Relaxed surfaces of TaIn3Pd12 (I4/mmm)

Miller indices refer to the conventional cell with roughly a = 5.7 Å, c = 15.6 Å. A slab's termination, or an adsorbate's site, needn't be the most stable one. Unless it was free, the lattice is the bulk crystal's, which may come from another functional.

A (001) slab (6 In, 24 Pd and 2 Ta atoms), relaxed in r2SCAN with the first 16 atoms held:
32
Lattice="5.747 0 0 0 5.747 0 0 0 28.2569" pbc="T T F"
Pd 1.412 1.412 11.174
Pd 4.335 1.412 11.174
Pd 1.412 4.335 11.174
Pd 4.335 4.335 11.174
In 2.874 0 13.14
In 0 2.874 13.14
Pd 2.874 2.874 13.13
Pd 0 0 13.15
Pd 1.462 1.462 15.107
Pd 4.285 1.462 15.107
Pd 1.462 4.285 15.107
Pd 4.285 4.285 15.107
In 0 0 16.968
Pd 2.874 0 16.968
Pd 0 2.874 16.968
Ta 2.874 2.874 16.968
Pd 1.391 1.391 7.489
Pd 4.356 1.391 7.489
Pd 1.391 4.356 7.489
Pd 4.356 4.356 7.489
Ta 0 0 9.25
Pd 2.874 0 9.308
Pd 0 2.874 9.308
In 2.874 2.874 9.285
Pd 1.456 1.456 18.841
Pd 4.291 1.456 18.841
Pd 1.456 4.291 18.841
Pd 4.291 4.291 18.841
Pd 0 0 20.811
In 2.874 0 20.762
In 0 2.874 20.762
Pd 2.874 2.874 20.79

A (101) slab (12 In, 48 Pd and 4 Ta atoms), relaxed in r2SCAN with the first 20 atoms held:
64
Lattice="5.747 0 0 0 16.3561 0 0 0 25.6611" pbc="T T F"
Pd 0 3.594 11.489
In 2.874 3.584 11.485
In 0 11.762 11.485
Pd 2.874 11.772 11.489
Pd 1.412 1.247 12.116
Pd 4.335 1.247 12.116
Pd 1.462 9.425 12.116
Pd 4.285 9.425 12.116
In 0 7.168 12.831
Pd 2.874 7.168 12.831
Pd 0 15.346 12.831
In 2.874 15.346 12.831
Pd 1.462 4.912 13.545
Pd 4.285 4.912 13.545
Pd 1.412 13.09 13.545
Pd 4.335 13.09 13.545
In 0 2.575 14.176
Pd 2.874 2.565 14.172
Pd 0 10.743 14.172
In 2.874 10.753 14.176
Pd 0 0.906 7.62
In 2.874 0.914 7.572
Pd 1.406 15.001 8.204
Pd 4.341 15.001 8.204
Pd 1.495 7.041 8.282
Pd 4.252 7.041 8.282
Pd 2.874 4.654 8.75
In 0 4.622 8.794
Pd 0 12.68 8.849
In 2.874 12.663 8.818
Pd 1.423 2.307 9.473
Pd 4.324 2.307 9.473
Pd 1.472 10.321 9.46
Pd 4.275 10.321 9.46
Ta 0 16.354 10.088
Pd 2.874 0.006 10.158
Pd 0 8.181 10.174
Ta 2.874 8.162 10.195
Pd 1.47 5.908 10.814
Pd 4.277 5.908 10.814
Pd 1.404 14.113 10.814
Pd 4.343 14.113 10.814
Pd 1.404 0.25 14.847
Pd 4.343 0.25 14.847
Pd 1.469 8.401 14.847
Pd 4.278 8.401 14.847
Pd 0 6.153 15.503
Pd 2.874 14.334 15.487
Ta 0 14.353 15.466
Ta 2.874 6.161 15.573
Pd 1.451 3.851 16.188
Pd 4.296 3.851 16.188
Pd 1.402 12.194 16.201
Pd 4.345 12.194 16.201
Pd 2.874 9.835 16.813
In 0 9.852 16.844
Pd 0 1.505 16.911
In 2.874 1.536 16.867
Pd 1.379 15.474 17.379
Pd 4.368 15.474 17.379
Pd 1.467 7.514 17.457
Pd 4.28 7.514 17.457
Pd 2.874 5.253 18.041
In 0 5.245 18.089

A (102) slab (15 In, 60 Pd and 5 Ta atoms), relaxed in r2SCAN:
80
Lattice="5.747 0 0 0 19.147 0 0 0 24.1954" pbc="T T F"
In 2.874 1.698 7.435
Pd 0 1.657 7.534
Pd 1.42 4.098 7.529
Pd 4.327 4.098 7.529
Pd 0 6.522 7.515
In 2.874 6.489 7.476
Pd 1.471 8.972 7.473
Pd 4.276 8.972 7.473
Pd 0 11.247 7.522
Pd 1.464 13.533 7.518
Pd 4.283 13.533 7.518
Pd 0 16.011 7.537
In 2.874 15.989 7.515
Pd 1.405 18.442 7.545
Pd 4.342 18.442 7.545
Ta 2.874 11.298 7.806
Ta 0 0.013 9.724
Pd 1.421 2.323 9.764
Pd 4.326 2.323 9.764
In 0 4.802 9.793
Pd 2.874 4.781 9.792
In 0 9.557 9.763
Pd 2.874 9.561 9.78
Pd 1.444 11.945 9.837
Pd 4.303 11.945 9.837
In 0 14.374 9.822
Pd 2.874 14.367 9.821
Pd 1.407 16.804 9.815
Pd 4.34 16.804 9.815
Pd 2.874 19.133 9.775
Pd 1.457 7.205 9.852
Pd 4.29 7.205 9.852
Pd 1.412 0.635 12.024
Pd 4.335 0.635 12.024
Pd 0 3.055 12.043
In 2.874 3.052 12.04
Pd 1.461 5.521 12.105
Pd 4.286 5.521 12.105
Pd 0 7.849 12.098
Ta 2.874 7.849 12.098
Pd 1.461 10.176 12.09
Pd 4.286 10.176 12.09
Pd 0 17.422 12.098
In 2.874 17.422 12.098
Pd 0 12.642 12.153
In 2.874 12.645 12.155
Pd 1.412 15.062 12.172
Pd 4.335 15.062 12.172
Pd 1.457 8.492 14.343
Pd 4.29 8.492 14.343
In 0 1.323 14.374
Pd 2.874 1.33 14.374
Pd 1.444 3.752 14.358
Pd 4.303 3.752 14.358
In 0 6.14 14.433
Pd 2.874 6.136 14.415
In 0 10.895 14.403
Pd 2.874 10.916 14.403
Pd 1.421 13.374 14.431
Pd 4.326 13.374 14.431
Pd 2.874 15.711 14.42
Pd 1.407 18.04 14.38
Pd 4.34 18.04 14.38
Ta 0 15.684 14.472
Ta 2.874 4.399 16.389
Pd 1.464 2.164 16.677
Pd 4.283 2.164 16.677
Pd 0 4.45 16.674
Pd 1.471 6.725 16.723
Pd 4.276 6.725 16.723
Pd 0 9.175 16.68
In 2.874 9.208 16.719
Pd 1.42 11.599 16.666
Pd 4.327 11.599 16.666
Pd 0 14.04 16.662
Pd 1.405 16.402 16.65
Pd 4.342 16.402 16.65
Pd 0 18.833 16.658
In 2.874 18.855 16.68
In 2.874 13.999 16.76

A (103) slab (9 In, 36 Pd and 3 Ta atoms), relaxed in r2SCAN with the first 20 atoms held:
48
Lattice="5.747 0 0 -2.8735 11.5298 0 0 0 25.8573" pbc="T T F"
In 0 5.478 10.767
Pd 2.874 5.485 10.774
Pd -1.412 7.877 11.266
Pd 1.412 7.877 11.266
Ta 0 10.169 11.721
Pd 2.874 10.169 11.721
Pd 1.462 0.931 12.176
Pd 4.285 0.931 12.176
Pd 0 3.323 12.667
In 2.874 3.33 12.675
Pd -1.412 5.691 13.208
Pd 1.412 5.691 13.208
Pd 0 8.021 13.629
In 2.874 8.021 13.629
Pd -1.412 10.35 14.051
Pd 1.412 10.35 14.051
In 0 1.181 14.583
Pd 2.874 1.188 14.591
Pd 1.412 3.58 15.083
Pd 4.335 3.58 15.083
Pd 1.504 0.819 7.46
Pd 4.243 0.819 7.46
Pd 0 2.98 7.902
Ta 2.874 2.918 8.205
Pd 1.472 5.178 8.363
Pd 4.275 5.178 8.363
In 2.874 7.576 8.845
Pd 0 7.555 8.876
Pd -1.388 9.934 9.356
Pd 1.388 9.934 9.356
In 0 0.723 9.755
Pd 2.874 0.714 9.82
Pd 1.438 3.088 10.297
Pd 4.309 3.088 10.297
Pd 2.874 5.884 15.536
Ta 0 5.839 15.573
Pd -1.398 8.2 15.961
Pd 1.398 8.2 15.961
In 0 10.625 16.568
Pd 2.874 10.584 16.577
Pd 1.419 1.432 16.947
Pd 4.328 1.432 16.947
Pd 0 3.787 17.407
In 2.874 3.737 17.496
Pd -1.397 6.084 17.855
Pd 1.397 6.084 17.855
Pd 0 8.447 18.29
In 2.874 8.429 18.281

A (100) slab (12 In, 48 Pd and 4 Ta atoms), relaxed in r2SCAN:
64
Lattice="5.747 0 0 0 15.3132 0 0 0 26.344" pbc="T T F"
Pd 1.38 1.606 7.577
Pd 4.367 1.606 7.577
Pd 1.38 13.707 7.577
Pd 4.367 13.707 7.577
Pd 0 3.733 8.753
In 2.874 3.748 8.82
Pd 0 11.58 8.753
In 2.874 11.566 8.82
In 0 7.657 8.904
Pd 2.874 7.657 8.947
Ta 0 0 9.085
Pd 2.874 0 9.094
Pd 1.451 5.687 10.228
Pd 4.296 5.687 10.228
Pd 1.451 9.626 10.228
Pd 4.296 9.626 10.228
Pd 1.4 1.937 10.362
Pd 4.347 1.937 10.362
Pd 1.4 13.376 10.362
Pd 4.347 13.376 10.362
Ta 2.874 7.657 11.55
Pd 0 7.657 11.614
Pd 0 0 11.771
In 2.874 0 11.805
In 0 3.838 11.759
Pd 2.874 3.816 11.8
In 0 11.475 11.759
Pd 2.874 11.497 11.8
Pd 1.466 5.843 13.066
Pd 4.281 5.843 13.066
Pd 1.466 9.47 13.066
Pd 4.281 9.47 13.066
Pd 1.408 1.814 13.278
Pd 4.339 1.814 13.278
Pd 1.408 13.5 13.278
Pd 4.339 13.5 13.278
Pd 0 3.841 14.544
In 0 7.657 14.539
Pd 0 11.472 14.544
In 2.874 3.818 14.585
Pd 2.874 7.657 14.573
In 2.874 11.495 14.585
Pd 2.874 0 14.729
Ta 0 0 14.794
Pd 1.473 5.72 15.982
Pd 4.274 5.72 15.982
Pd 1.473 9.593 15.982
Pd 4.274 9.593 15.982
Pd 1.422 1.97 16.116
Pd 4.325 1.97 16.116
Pd 1.422 13.343 16.116
Pd 4.325 13.343 16.116
Pd 0 7.657 17.25
Ta 2.874 7.657 17.259
Pd 0 0 17.397
In 2.874 0 17.44
In 0 3.909 17.524
In 0 11.404 17.524
Pd 2.874 3.923 17.591
Pd 2.874 11.39 17.591
Pd 1.493 6.051 18.767
Pd 4.254 6.051 18.767
Pd 1.493 9.262 18.767
Pd 4.254 9.262 18.767
